Relaxed structures: P63/mmc Cd(10-10) on P63/mmc YCuO2(11-20)

4 cells of Cd(10-10) on 1 of YCuO2(11-20), with [1-210] along [1-100]; the film is strained by +2.2% and +2.2% in the plane and −2.2% along its normal. The learned potential PET-MAD placed the film on the substrate, for up to three pairs of terminations. DFT then relaxed up to 6 Å on each side of the interface, with the rest of the substrate held and the rest of the film rigid, and the same atoms of each slab alone.

The interface (Cd40Cu22O44Y22), relaxed in r2SCAN+rVV10:
128
Lattice="6.0948 0 0 0 11.3472 0 0 0 44.8" pbc="T T F"
O 4.213 1.042 7.168
O 4.219 4.618 7.178
Y 6.092 5.678 7.234
O 1.883 6.714 7.169
O 1.874 10.29 7.181
Y 6.092 11.343 7.236
Cu 4.247 2.83 7.273
Cu 1.859 8.502 7.277
Y 3.046 0 8.736
Y 3.046 5.668 8.736
O 0.992 1.038 8.834
O 0.99 4.637 8.834
O 5.099 6.71 8.835
O 5.1 10.308 8.839
Cu 0.941 2.838 8.874
Cu 5.145 8.509 8.879
Y 0 0.001 10.628
O 4.061 1.022 10.582
Cu 4.072 2.836 10.568
O 4.062 4.65 10.585
Y 6.094 5.674 10.628
O 2.033 6.694 10.582
Cu 2.027 8.509 10.566
O 2.033 10.323 10.584
Y 3.047 0 12.345
O 1.016 1.024 12.345
Cu 1.016 2.837 12.345
O 1.016 4.649 12.345
Y 3.047 5.674 12.345
O 5.079 6.698 12.345
Cu 5.079 8.51 12.345
O 5.079 10.323 12.345
Y 0 0 14.105
O 4.063 1.024 14.105
Cu 4.063 2.837 14.105
O 4.063 4.649 14.105
Y 0 5.674 14.105
O 2.032 6.698 14.105
Cu 2.032 8.51 14.105
O 2.032 10.323 14.105
Y 3.047 0 15.864
O 1.016 1.024 15.864
Cu 1.016 2.837 15.864
O 1.016 4.649 15.864
Y 3.047 5.674 15.864
O 5.079 6.698 15.864
Cu 5.079 8.51 15.864
O 5.079 10.323 15.864
Y 0 0 17.623
O 4.063 1.024 17.623
Cu 4.063 2.837 17.623
O 4.063 4.649 17.623
Y 0 5.674 17.623
O 2.032 6.698 17.623
Cu 2.032 8.51 17.623
O 2.032 10.323 17.623
Y 3.047 0 19.383
O 1.016 1.024 19.383
Cu 1.016 2.837 19.383
O 1.016 4.649 19.383
Y 3.047 5.674 19.383
O 5.079 6.698 19.383
Cu 5.079 8.51 19.383
O 5.079 10.323 19.383
O 4.09 1.022 21.131
Cu 4.082 2.83 21.149
O 4.043 4.638 21.132
Y 6.072 5.662 21.126
O 2.003 6.695 21.134
O 2.049 10.313 21.133
Y 0.021 11.336 21.129
Cu 2.012 8.504 21.152
O 1.035 1.012 22.922
Cu 0.932 2.813 22.923
O 0.942 4.615 22.901
Y 2.992 5.66 22.935
O 5.049 6.686 22.915
Cu 5.154 8.486 22.927
O 5.145 10.287 22.901
Y 3.098 11.343 22.934
O 4.243 0.996 24.525
Cu 4.273 2.787 24.486
O 4.08 4.576 24.516
O 1.857 6.662 24.537
Cu 1.812 8.456 24.475
O 2.006 10.245 24.504
Y 6.03 5.652 24.577
Y 0.053 11.314 24.583
Cd 2.965 4.212 26.609
Cd 3.095 9.941 26.593
Cd 0.235 3.167 26.842
Cd 5.771 8.725 26.798
Cd 2.123 7.05 27.124
Cd 4.066 1.333 27.19
Cd 1.184 0.597 27.625
Cd 4.958 6.131 27.659
Cd 4.44 3.695 29.228
Cd 1.577 9.441 29.167
Cd 4.63 10.024 29.25
Cd 1.412 4.442 29.27
Cd 2.938 1.139 30.029
Cd 3.119 6.878 30.003
Cd 6.034 1.29 30.087
Cd 0.015 7.041 30.087
Cd 3.019 3.971 31.769
Cd 6.067 3.971 31.769
Cd 3.019 9.645 31.769
Cd 6.067 9.645 31.769
Cd 1.495 1.134 32.61
Cd 4.543 1.134 32.61
Cd 1.495 6.808 32.61
Cd 4.543 6.808 32.61
Cd 1.492 3.975 34.407
Cd 4.54 3.975 34.407
Cd 1.492 9.648 34.407
Cd 4.54 9.648 34.407
Cd 3.02 1.135 35.091
Cd 6.067 1.135 35.091
Cd 3.02 6.809 35.091
Cd 6.067 6.809 35.091
Cd 3.023 3.971 37.119
Cd 6.07 3.971 37.119
Cd 3.023 9.644 37.119
Cd 6.07 9.644 37.119
Cd 1.503 1.124 37.678
Cd 4.551 1.124 37.678
Cd 1.503 6.798 37.678
Cd 4.551 6.798 37.678

The strained slab of P63/mmc Cd(10-10) alone (Cd40), relaxed in r2SCAN+rVV10:
40
Lattice="6.0948 0 0 0 11.3472 0 0 0 24" pbc="T T F"
Cd 2.988 5.269 6.641
Cd 6.034 5.263 6.64
Cd 2.989 11.131 6.732
Cd 6.038 11.119 6.729
Cd 1.465 2.389 7.008
Cd 4.516 2.387 7.005
Cd 1.461 7.88 6.993
Cd 4.512 7.887 6.99
Cd 1.462 4.581 9.121
Cd 4.509 4.574 9.12
Cd 1.464 10.104 9.063
Cd 4.509 10.116 9.066
Cd 2.987 1.542 9.689
Cd 6.035 1.534 9.689
Cd 2.987 7.248 9.697
Cd 6.032 7.248 9.697
Cd 2.985 4.134 11.525
Cd 6.033 4.134 11.525
Cd 2.985 9.808 11.525
Cd 6.033 9.808 11.525
Cd 1.462 1.298 12.366
Cd 4.509 1.298 12.366
Cd 1.462 6.971 12.366
Cd 4.509 6.971 12.366
Cd 1.459 4.138 14.163
Cd 4.506 4.138 14.163
Cd 1.459 9.812 14.163
Cd 4.506 9.812 14.163
Cd 2.986 1.298 14.847
Cd 6.034 1.298 14.847
Cd 2.986 6.972 14.847
Cd 6.034 6.972 14.847
Cd 2.989 4.134 16.875
Cd 6.036 4.134 16.875
Cd 2.989 9.807 16.875
Cd 6.036 9.807 16.875
Cd 1.47 1.287 17.434
Cd 4.517 1.287 17.434
Cd 1.47 6.961 17.434
Cd 4.517 6.961 17.434
